Relaxed structures from a DFT study of these cases:
- an N dangling bond (backed by two Si) with added H near the interface of Si3N4 on Si(001)
- an N dangling bond (backed by two Si) near the interface of Si3N4 on Si(001)

They can include metastable forms and reference structures, such as a clean host or a free molecule. Learned potentials proposed many of the starting structures, and made any amorphous part.

A periodic cell (H17N72Si163, charge -1), relaxed in r2SCAN:
252
Lattice="11.5491 0 0 0 11.5491 0 0.5542 0.4135 28.1478" pbc="T T T"
N 6.877 3.533 0.033
Si 6.567 8.951 0.024
N 11.416 5.025 0.099
N 6.569 10.639 0.126
H 0.096 6.003 0.238
N 4.048 3.933 0.465
N 4.171 0.235 0.578
Si 9.727 0.457 0.783
Si 9.93 4.562 0.974
Si 9.717 8.471 0.968
Si 2.488 3.455 1.138
Si 5.651 3.799 1.21
Si 2.565 11.528 1.24
Si 2.823 7.726 1.329
Si 5.66 11.414 1.408
Si 5.22 7.839 1.539
Si 9.976 2.367 2.209
Si 2.131 5.662 2.34
Si 9.773 6.392 2.376
Si 5.889 5.812 2.504
Si 9.637 10.209 2.482
Si 6.003 1.918 2.575
Si 2.174 9.642 2.576
Si 2.278 1.81 2.71
Si 5.722 9.679 2.929
Si 8.046 2.163 3.722
Si 0.189 6.057 3.698
Si 0.206 2.15 3.786
Si 7.877 6.05 3.77
Si 0.104 9.883 3.764
Si 3.971 5.774 3.885
Si 7.831 9.849 3.952
Si 4.157 1.935 4.056
Si 3.848 9.736 4.221
Si 0.186 4.111 5.109
Si 7.933 4.08 5.116
Si 0.173 7.927 5.141
Si 0.169 0.224 5.191
Si 7.897 0.271 5.225
Si 7.856 7.887 5.241
Si 4.052 3.931 5.302
Si 3.954 7.701 5.319
Si 4.01 0.125 5.494
Si 9.831 4.062 6.517
Si 9.813 0.182 6.6
Si 2.066 4.033 6.563
Si 6.024 4.034 6.562
Si 2.025 7.849 6.613
Si 5.934 7.84 6.601
Si 9.813 7.861 6.552
Si 2.016 0.205 6.688
Si 6.016 0.188 6.686
Si 9.814 2.153 7.917
Si 9.815 5.952 7.937
Si 5.978 2.149 7.982
Si 2.04 2.156 7.986
Si 2.056 5.934 7.96
Si 5.97 5.934 7.961
Si 2.069 9.77 7.975
Si 5.974 9.757 7.976
Si 9.808 9.77 7.951
Si 4.008 2.157 9.296
Si 7.911 2.153 9.318
Si 11.713 5.934 9.339
Si 4.009 5.958 9.287
Si 7.89 5.951 9.314
Si 7.886 9.742 9.341
Si 4.021 9.777 9.307
Si 11.688 2.153 9.351
Si 11.718 9.748 9.353
Si 4.017 0.188 10.596
Si 7.892 0.186 10.604
Si 11.716 0.178 10.628
Si 3.998 4.073 10.683
Si 7.882 4.069 10.716
Si 11.716 4.063 10.745
Si 4.014 7.848 10.7
Si 7.874 7.822 10.742
Si 11.727 7.819 10.749
Si 5.95 0.225 11.923
Si 2.104 0.207 11.959
Si 5.914 4.089 12.044
Si 9.798 11.674 11.969
Si 2.111 4.082 12.101
Si 9.797 4.074 12.094
Si 2.119 7.833 12.125
Si 5.918 7.83 12.1
Si 9.797 7.786 12.112
Si 5.881 2.13 13.313
Si 9.806 2.061 13.269
Si 2.072 9.858 13.333
Si 5.975 9.871 13.277
Si 2.145 2.104 13.357
Si 9.796 9.761 13.358
Si 2.14 5.934 13.607
Si 5.882 5.916 13.562
Si 9.802 5.92 13.597
Si 7.852 2.023 14.529
Si 11.726 2.025 14.597
Si 4.047 10.023 14.574
Si 7.86 9.738 14.678
Si 11.707 9.783 14.72
Si 4.027 2.196 14.794
Si 7.811 5.846 14.925
Si 11.761 5.927 14.994
Si 4.028 5.929 15.119
Si 7.849 11.721 15.919
Si 4.121 8.225 15.978
Si 11.638 11.729 16.028
Si 4.015 0.281 16.127
Si 7.872 3.741 16.08
Si 11.719 3.791 16.101
Si 7.776 7.868 16.152
Si 11.838 7.982 16.251
Si 4 3.809 16.578
H 9.611 9.792 17.117
Si 9.675 0.671 17.29
Si 9.8 3.147 17.289
Si 9.742 8.308 17.321
Si 2.36 8.683 17.401
Si 6.032 11.704 17.39
Si 1.994 11.792 17.403
Si 5.91 8.53 17.469
Si 6.178 3.219 17.648
Si 1.815 3.313 17.735
N 6.08 10.134 18.18
N 2.112 10.249 18.254
N 1.645 1.649 18.477
N 6.285 1.552 18.455
N 2.773 7.432 18.545
N 5.655 7.373 18.738
H 6.388 6.672 18.816
N 9.813 3.995 18.871
N 6.655 4.337 18.943
N 1.343 4.531 18.934
H 11.592 7.184 18.902
H 6.805 10.1 18.908
N 4.022 5.097 19.434
Si 4.18 6.831 19.412
N 11.137 9.894 19.43
Si 9.933 11.162 19.415
Si 1.36 7.336 19.547
Si 9.825 8.725 19.631
Si 8.234 4.067 19.674
Si 11.341 4.245 19.762
Si 1.249 10.157 19.799
Si 0.801 1.372 20.057
N 8.759 10.088 20.143
N 10.687 0.908 20.154
Si 6.421 1.685 20.224
Si 5.374 4.299 20.191
Si 2.474 4.891 20.271
H 10.079 1.639 20.506
N 1.646 8.737 20.546
N 7.825 2.625 20.614
N 5.106 2.702 20.697
N 0.537 2.934 20.664
N 1.755 6.335 20.82
N 1.617 11.541 20.791
H 4.011 10.291 20.869
N 9.302 7.76 20.983
H 6.147 8.675 21.031
N 8.402 5.053 21.082
N 4.163 7.173 21.183
N 10.963 5.069 21.263
N 5.991 0.557 21.499
Si 2.587 7.734 21.537
H 6.531 5.791 21.601
Si 8.366 9.222 21.631
N 5.79 5.104 21.663
Si 9.609 6.153 21.681
N 6.633 9.223 21.739
N 3.103 4.375 21.815
N 3.991 10.397 21.885
Si 11.265 3.486 22.049
Si 8.31 3.593 21.996
Si 4.883 1.788 22.157
Si 4.294 5.705 22.215
Si 5.703 10.568 22.297
Si 2.641 11.465 22.251
N 3.17 1.574 22.364
N 9.795 2.779 22.357
H 11.601 8.852 22.601
Si 2.51 3.105 22.841
N 11.322 7.984 23.053
N 2.428 8.075 23.124
N 0.831 3.065 23.228
N 8.967 9.52 23.254
N 9.312 6.413 23.416
N 8.011 3.804 23.703
N 8.229 0.936 23.85
N 5.45 2.025 23.811
Si 9.831 8.089 23.84
N 2.108 10.832 23.82
N 10.895 11.57 23.825
Si 9.128 2.382 23.881
N 4.231 5.943 23.919
Si 1.115 7.424 23.934
N 6.049 10.822 24.005
N 1.369 5.78 24.081
Si 9.339 11.115 24.16
H 4.438 7.916 24.267
Si 2.671 9.252 24.328
Si 6.61 0.875 24.44
N 3.099 3.527 24.374
H 0.609 5.258 24.507
Si 8.408 5.324 24.47
Si 2.833 5.197 24.744
N 4.306 8.82 24.71
Si 0.729 11.526 24.737
Si 11.981 2.719 24.841
N 7.055 6.297 24.881
Si 5.509 5.631 25.016
N 10.273 2.542 25.066
Si 4.479 2.787 25.064
N 1.421 8.406 25.337
Si 5.564 9.77 25.29
N 1.291 1.472 25.54
N 10.112 8.391 25.57
N 5.253 4.13 25.791
N 11.96 4.078 25.902
N 8.809 10.844 25.858
N 9.126 4.909 26.013
N 6.586 1.011 26.189
Si 10.316 3.743 26.239
N 11.97 10.684 26.166
N 3.933 1.729 26.316
N 6.989 8.836 26.288
Si 11.685 9.025 26.271
Si 8.838 9.242 26.347
Si 6.779 7.074 26.439
N 2.824 5.331 26.487
N 4.768 10.577 26.538
N 5.205 6.51 26.569
Si 2.306 1.706 26.926
Si 5.05 0.638 26.998
H 4.023 10.054 26.977
Si 8.018 11.933 27.019
Si 4.453 5.055 27.065
Si 1.426 4.567 27.156
H 10.254 3.273 27.624
Si 8.592 5.092 27.677
N 7.788 6.585 27.7
Si 12.026 11.061 27.823
N 9.035 1.332 27.911
N 2.066 3.177 27.943
H 2.991 8.322 28.048
N 11.618 9.23 28.049
N 2.052 11.889 28.012
H 7.773 2.978 28.122
H 8.395 7.32 28.057
N 8.849 8.999 28.064

A periodic cell (H17N72Si163, charge +1), relaxed in r2SCAN:
252
Lattice="11.5491 0 0 0 11.5491 0 0.5542 0.4135 28.1478" pbc="T T T"
N 6.867 3.519 0.043
H 7.801 6.87 -0.002
N 11.405 5.05 0.081
Si 6.535 8.93 0.096
N 6.497 10.617 0.154
H 0.178 5.969 0.356
N 4.039 3.93 0.473
N 4.084 0.166 0.555
Si 9.617 0.536 0.838
Si 9.928 4.581 0.976
Si 9.732 8.523 0.952
Si 2.485 3.469 1.167
Si 5.642 3.791 1.223
Si 2.464 11.476 1.202
Si 2.787 7.707 1.331
Si 5.568 11.395 1.433
Si 5.176 7.81 1.567
Si 9.939 2.419 2.248
Si 2.124 5.655 2.366
Si 9.793 6.419 2.364
Si 5.881 5.796 2.521
Si 9.625 10.236 2.482
Si 5.953 1.903 2.578
Si 2.118 9.617 2.57
Si 2.229 1.778 2.683
Si 5.68 9.664 2.946
Si 7.998 2.167 3.732
Si 0.183 6.054 3.714
Si 0.183 2.148 3.795
Si 7.878 6.069 3.761
Si 0.078 9.888 3.783
Si 3.963 5.764 3.903
Si 7.803 9.858 3.943
Si 4.106 1.913 4.05
Si 3.798 9.728 4.223
Si 0.169 4.107 5.119
Si 7.915 4.091 5.113
Si 0.151 0.228 5.205
Si 7.88 0.274 5.228
Si 0.151 7.926 5.153
Si 7.845 7.897 5.238
Si 4.024 3.912 5.303
Si 3.928 7.697 5.325
Si 3.985 0.114 5.497
Si 9.812 4.058 6.518
Si 9.795 0.18 6.606
Si 2.048 4.031 6.572
Si 6.004 4.033 6.555
Si 2.006 7.846 6.624
Si 5.918 7.845 6.594
Si 9.795 7.861 6.559
Si 1.999 0.203 6.698
Si 5.997 0.185 6.683
Si 9.802 2.152 7.92
Si 9.8 5.948 7.938
Si 5.971 2.148 7.977
Si 2.029 2.154 7.993
Si 2.041 5.932 7.966
Si 5.955 5.935 7.953
Si 2.058 9.768 7.982
Si 5.964 9.757 7.975
Si 9.798 9.77 7.957
Si 4.003 2.158 9.295
Si 7.901 2.151 9.318
Si 7.875 5.949 9.309
Si 11.699 5.933 9.341
Si 4 5.961 9.285
Si 7.877 9.741 9.342
Si 4.013 9.777 9.307
Si 11.677 2.153 9.353
Si 11.708 9.747 9.357
Si 4.016 0.188 10.595
Si 7.889 0.185 10.604
Si 11.713 0.178 10.629
Si 3.996 4.075 10.68
Si 7.876 4.069 10.713
Si 11.71 4.063 10.745
Si 4.012 7.849 10.699
Si 7.868 7.819 10.738
Si 11.722 7.818 10.749
Si 5.95 0.226 11.922
Si 2.104 0.207 11.957
Si 5.913 4.089 12.041
Si 9.797 11.674 11.968
Si 2.11 4.084 12.095
Si 9.793 4.074 12.092
Si 2.117 7.834 12.12
Si 5.917 7.831 12.098
Si 9.793 7.786 12.108
Si 5.888 2.131 13.31
Si 9.809 2.062 13.266
Si 2.077 9.858 13.33
Si 5.981 9.872 13.275
Si 2.151 2.107 13.35
Si 9.8 9.76 13.354
Si 2.144 5.936 13.6
Si 5.886 5.916 13.557
Si 9.805 5.922 13.593
Si 7.859 2.025 14.527
Si 11.734 2.026 14.59
Si 4.053 10.023 14.569
Si 7.868 9.741 14.676
Si 11.712 9.781 14.715
Si 4.034 2.197 14.786
Si 7.816 5.851 14.919
Si 11.768 5.93 14.984
Si 4.034 5.931 15.11
Si 7.859 11.723 15.919
Si 4.137 8.222 15.97
Si 11.654 11.729 16.02
Si 4.03 0.284 16.119
Si 7.887 3.748 16.074
Si 11.737 3.797 16.09
Si 7.781 7.871 16.147
Si 11.849 7.98 16.248
Si 4.017 3.814 16.563
H 9.615 9.79 17.149
Si 9.693 0.684 17.278
Si 9.82 3.16 17.277
Si 9.749 8.3 17.313
Si 2.376 8.68 17.391
Si 6.043 11.706 17.386
Si 2.014 11.792 17.388
Si 5.922 8.539 17.466
Si 6.195 3.228 17.637
Si 1.837 3.321 17.718
N 6.087 10.14 18.187
N 2.136 10.25 18.252
N 6.301 1.558 18.453
N 1.663 1.652 18.469
N 2.793 7.44 18.554
N 5.683 7.387 18.749
H 6.401 6.668 18.789
N 9.841 4.01 18.869
N 6.685 4.345 18.943
N 1.369 4.536 18.935
H 11.6 7.183 18.907
H 6.832 10.103 18.894
N 4.053 5.109 19.441
Si 4.206 6.843 19.407
N 11.158 9.894 19.433
Si 9.957 11.162 19.388
Si 1.374 7.336 19.539
Si 9.851 8.719 19.62
Si 8.263 4.076 19.661
Si 11.366 4.257 19.753
Si 1.27 10.15 19.778
Si 0.817 1.377 20.026
N 8.785 10.09 20.134
N 10.71 0.884 20.189
Si 6.463 1.693 20.204
Si 5.412 4.315 20.186
Si 2.502 4.901 20.256
H 10.088 1.667 20.354
N 7.876 2.619 20.599
N 1.65 8.738 20.556
N 5.16 2.717 20.706
N 0.544 2.931 20.65
N 1.768 6.335 20.82
H 4.088 10.218 20.828
N 1.638 11.544 20.785
N 9.343 7.776 21.014
H 6.202 8.673 21.037
N 8.428 5.046 21.088
N 4.182 7.182 21.19
N 10.982 5.062 21.28
N 6.059 0.575 21.516
Si 2.601 7.725 21.523
H 6.55 5.809 21.61
Si 8.403 9.245 21.612
N 5.817 5.113 21.67
Si 9.624 6.149 21.685
N 3.121 4.386 21.81
N 6.679 9.219 21.754
N 4.055 10.393 21.835
Si 11.281 3.474 22.034
Si 8.345 3.577 21.982
Si 2.74 11.489 22.146
Si 4.952 1.809 22.157
Si 4.317 5.712 22.207
N 3.232 1.583 22.348
Si 5.759 10.578 22.282
N 9.823 2.751 22.386
H 11.593 8.771 22.491
Si 2.551 3.111 22.818
N 11.323 7.99 23.078
N 2.432 8.088 23.113
N 0.863 3.02 23.205
N 9.018 9.573 23.262
N 9.303 6.413 23.426
N 8.026 3.794 23.7
N 5.488 2.029 23.826
Si 9.821 8.076 23.832
N 2.252 10.855 23.779
N 8.299 0.917 23.926
Si 9.14 2.414 23.911
N 4.241 5.948 23.916
Si 1.127 7.458 23.941
N 6.091 10.815 24.004
N 1.375 5.818 24.122
H 4.502 7.896 24.195
Si 2.747 9.235 24.302
Si 9.223 11.026 24.33
N 3.115 3.53 24.364
Si 6.624 0.869 24.46
Si 8.406 5.311 24.483
N 10.973 11.28 24.55
H 0.609 5.312 24.558
Si 2.85 5.205 24.743
N 4.362 8.787 24.664
Si 1.083 11.618 24.734
Si 12.021 2.775 24.83
N 7.061 6.284 24.901
Si 5.509 5.632 25.023
N 10.33 2.503 25.063
Si 4.498 2.794 25.069
N 1.421 8.521 25.324
Si 5.592 9.752 25.281
N 1.376 1.535 25.525
N 10.072 8.383 25.569
N 5.26 4.132 25.799
N 11.967 4.095 25.906
N 11.627 10.81 25.916
N 9.124 4.853 26.016
N 8.734 10.788 25.962
N 6.559 0.991 26.2
Si 11.608 9.056 26.188
N 3.942 1.736 26.32
Si 10.329 3.706 26.256
N 6.97 8.807 26.304
Si 8.776 9.171 26.412
N 2.832 5.333 26.484
Si 6.771 7.05 26.462
N 4.717 10.56 26.476
N 5.195 6.509 26.575
Si 5.019 0.603 26.994
Si 2.341 1.763 26.96
H 4.098 9.972 27.02
Si 4.455 5.051 27.078
Si 7.941 11.923 27.086
Si 1.432 4.594 27.164
H 10.308 3.227 27.635
Si 8.591 5.061 27.685
N 7.806 6.562 27.692
Si 11.835 11.231 27.774
N 8.938 1.366 27.931
N 2.065 3.197 27.948
N 11.553 9.417 27.908
N 1.949 11.88 27.914
H 2.954 8.299 28.047
H 7.758 2.96 28.139
N 8.818 8.978 28.114

A periodic cell (H17N72Si163, charge +1), relaxed in HSE06:
252
Lattice="11.5491 0 0 0 11.5491 0 0.5542 0.4135 28.1478" pbc="T T T"
H 7.209 2.547 -0.002
N 6.873 3.518 0.05
N 11.414 5.027 0.1
Si 6.527 8.921 0.082
N 6.481 10.607 0.151
H 0.167 5.958 0.353
N 4.045 3.936 0.475
N 4.077 0.164 0.555
Si 9.609 0.529 0.841
Si 9.728 8.523 0.944
Si 9.929 4.571 0.98
Si 2.494 3.468 1.167
Si 5.645 3.791 1.224
Si 2.458 11.476 1.199
Si 2.794 7.705 1.352
Si 5.558 11.388 1.43
Si 5.18 7.808 1.58
Si 9.934 2.412 2.249
Si 2.128 5.65 2.37
Si 9.796 6.417 2.36
Si 5.885 5.792 2.526
Si 9.626 10.232 2.481
Si 5.949 1.898 2.576
Si 2.124 9.621 2.579
Si 2.231 1.777 2.683
Si 5.68 9.664 2.95
Si 7.995 2.163 3.732
Si 0.185 6.052 3.713
Si 0.182 2.147 3.793
Si 7.884 6.067 3.763
Si 0.08 9.886 3.784
Si 3.966 5.763 3.905
Si 7.805 9.858 3.944
Si 4.106 1.912 4.052
Si 3.801 9.732 4.23
Si 0.168 4.106 5.118
Si 7.916 4.089 5.113
Si 0.151 0.228 5.205
Si 7.882 0.273 5.23
Si 0.154 7.925 5.152
Si 7.848 7.896 5.237
Si 4.025 3.911 5.305
Si 3.93 7.696 5.324
Si 3.987 0.117 5.503
Si 9.812 4.056 6.519
Si 9.796 0.18 6.608
Si 2.048 4.031 6.571
Si 6.006 4.032 6.556
Si 2.008 7.846 6.623
Si 5.92 7.845 6.593
Si 9.797 7.86 6.559
Si 1.998 0.205 6.7
Si 6 0.185 6.686
Si 9.803 2.151 7.921
Si 9.801 5.948 7.937
Si 5.973 2.149 7.979
Si 2.029 2.156 7.995
Si 2.042 5.932 7.966
Si 5.956 5.935 7.953
Si 2.059 9.769 7.982
Si 5.966 9.757 7.975
Si 9.799 9.769 7.957
Si 4.004 2.159 9.295
Si 7.902 2.152 9.319
Si 7.876 5.949 9.31
Si 11.7 5.934 9.341
Si 4.002 5.962 9.284
Si 7.878 9.74 9.342
Si 4.014 9.777 9.307
Si 11.677 2.154 9.355
Si 11.709 9.746 9.357
Si 4.017 0.189 10.595
Si 7.889 0.185 10.603
Si 11.713 0.178 10.629
Si 3.998 4.076 10.679
Si 7.878 4.069 10.714
Si 11.711 4.064 10.745
Si 4.013 7.849 10.699
Si 7.868 7.819 10.739
Si 11.723 7.819 10.749
Si 5.95 0.226 11.922
Si 2.104 0.208 11.955
Si 5.915 4.09 12.041
Si 9.797 11.675 11.968
Si 2.111 4.085 12.094
Si 9.794 4.077 12.093
Si 2.118 7.834 12.12
Si 5.917 7.831 12.1
Si 9.793 7.787 12.109
Si 2.151 2.107 13.348
Si 5.888 2.131 13.31
Si 9.81 2.064 13.266
Si 2.077 9.859 13.328
Si 5.983 9.872 13.275
Si 9.798 9.762 13.355
Si 2.144 5.935 13.599
Si 5.888 5.916 13.559
Si 9.805 5.923 13.595
Si 7.86 2.028 14.527
Si 11.735 2.029 14.589
Si 4.053 10.023 14.567
Si 7.868 9.744 14.679
Si 11.712 9.783 14.712
Si 4.034 2.196 14.784
Si 7.817 5.852 14.923
Si 11.768 5.932 14.984
Si 4.034 5.925 15.109
Si 7.861 11.728 15.92
Si 4.134 8.22 15.966
Si 11.657 11.731 16.015
Si 4.031 0.283 16.118
Si 7.885 3.747 16.078
Si 11.735 3.797 16.091
Si 7.784 7.875 16.15
Si 11.85 7.985 16.246
Si 4.015 3.811 16.561
H 9.625 9.81 17.142
Si 9.699 0.685 17.272
Si 9.819 3.157 17.279
Si 9.755 8.318 17.31
Si 2.374 8.682 17.387
Si 6.044 11.71 17.385
Si 2.014 11.792 17.385
Si 5.918 8.54 17.461
Si 6.192 3.222 17.643
Si 1.835 3.317 17.719
N 6.093 10.141 18.175
N 2.137 10.25 18.245
N 6.297 1.559 18.457
N 1.664 1.651 18.464
N 2.789 7.44 18.548
N 5.67 7.391 18.743
H 6.392 6.679 18.794
N 9.838 4.003 18.87
N 6.68 4.34 18.944
N 1.366 4.53 18.937
H 11.6 7.195 18.889
H 6.838 10.102 18.877
N 4.049 5.107 19.438
Si 4.198 6.841 19.405
N 11.168 9.889 19.425
Si 9.971 11.157 19.378
Si 1.374 7.338 19.53
Si 9.861 8.719 19.62
Si 8.26 4.074 19.662
Si 11.363 4.25 19.754
Si 1.278 10.15 19.772
Si 0.824 1.375 20.019
N 8.803 10.088 20.132
N 10.722 0.879 20.176
Si 6.459 1.704 20.208
Si 5.407 4.315 20.188
Si 2.498 4.903 20.252
H 10.101 1.656 20.363
N 1.653 8.736 20.549
N 7.871 2.627 20.603
N 0.544 2.927 20.65
N 5.156 2.72 20.713
N 1.761 6.335 20.812
H 4.088 10.211 20.844
N 1.647 11.544 20.777
N 9.351 7.781 21.017
H 6.215 8.689 21.037
N 8.427 5.05 21.085
N 4.174 7.177 21.186
N 10.977 5.055 21.279
N 6.059 0.586 21.52
Si 2.595 7.719 21.519
H 6.55 5.804 21.606
Si 8.416 9.252 21.61
N 5.812 5.116 21.666
Si 9.624 6.151 21.687
N 6.692 9.239 21.748
N 3.118 4.388 21.806
N 4.062 10.403 21.845
Si 11.279 3.471 22.032
Si 8.35 3.583 21.981
Si 2.742 11.495 22.144
Si 4.951 1.811 22.163
Si 4.311 5.709 22.201
N 3.232 1.587 22.349
Si 5.766 10.59 22.285
N 9.821 2.746 22.382
H 11.595 8.742 22.476
Si 2.549 3.114 22.814
N 11.323 7.976 23.078
N 2.427 8.087 23.109
N 0.863 3.026 23.204
N 9.029 9.581 23.259
N 9.293 6.42 23.424
N 8.036 3.797 23.696
N 5.487 2.025 23.831
Si 9.82 8.079 23.824
N 2.238 10.86 23.769
N 8.303 0.921 23.94
Si 9.143 2.418 23.91
N 4.24 5.945 23.912
Si 1.128 7.457 23.945
N 6.099 10.814 24.007
N 1.381 5.821 24.141
H 4.485 7.901 24.204
Si 2.738 9.243 24.291
Si 9.223 11.027 24.339
N 3.112 3.525 24.364
Si 6.625 0.868 24.466
Si 8.408 5.313 24.483
H 0.622 5.316 24.585
N 10.967 11.291 24.588
Si 2.856 5.2 24.748
N 4.352 8.798 24.661
Si 1.079 11.623 24.733
Si 12.03 2.784 24.83
N 7.057 6.274 24.907
Si 5.503 5.629 25.022
N 10.338 2.52 25.056
Si 4.494 2.787 25.071
N 1.413 8.534 25.314
Si 5.59 9.753 25.281
N 1.375 1.536 25.527
N 10.067 8.391 25.561
N 5.249 4.13 25.796
N 11.971 4.095 25.914
N 11.611 10.819 25.911
N 9.128 4.859 26.016
N 8.722 10.784 25.965
N 6.554 0.988 26.203
Si 11.599 9.067 26.178
N 3.941 1.728 26.32
Si 10.332 3.712 26.256
N 6.964 8.801 26.307
Si 8.771 9.169 26.41
N 2.834 5.328 26.489
Si 6.769 7.043 26.462
N 4.719 10.555 26.48
N 5.192 6.503 26.57
Si 5.019 0.596 26.996
Si 2.342 1.758 26.963
H 4.09 9.97 27.01
Si 4.454 5.045 27.078
Si 7.932 11.916 27.091
Si 1.438 4.585 27.172
H 10.293 3.217 27.634
Si 8.591 5.061 27.685
N 7.8 6.559 27.697
Si 11.825 11.231 27.764
N 8.927 1.353 27.942
N 11.541 9.421 27.898
N 1.94 11.88 27.916
N 2.078 3.192 27.952
H 8.352 7.284 28.139
H 2.965 8.3 28.069
N 8.811 8.972 28.11
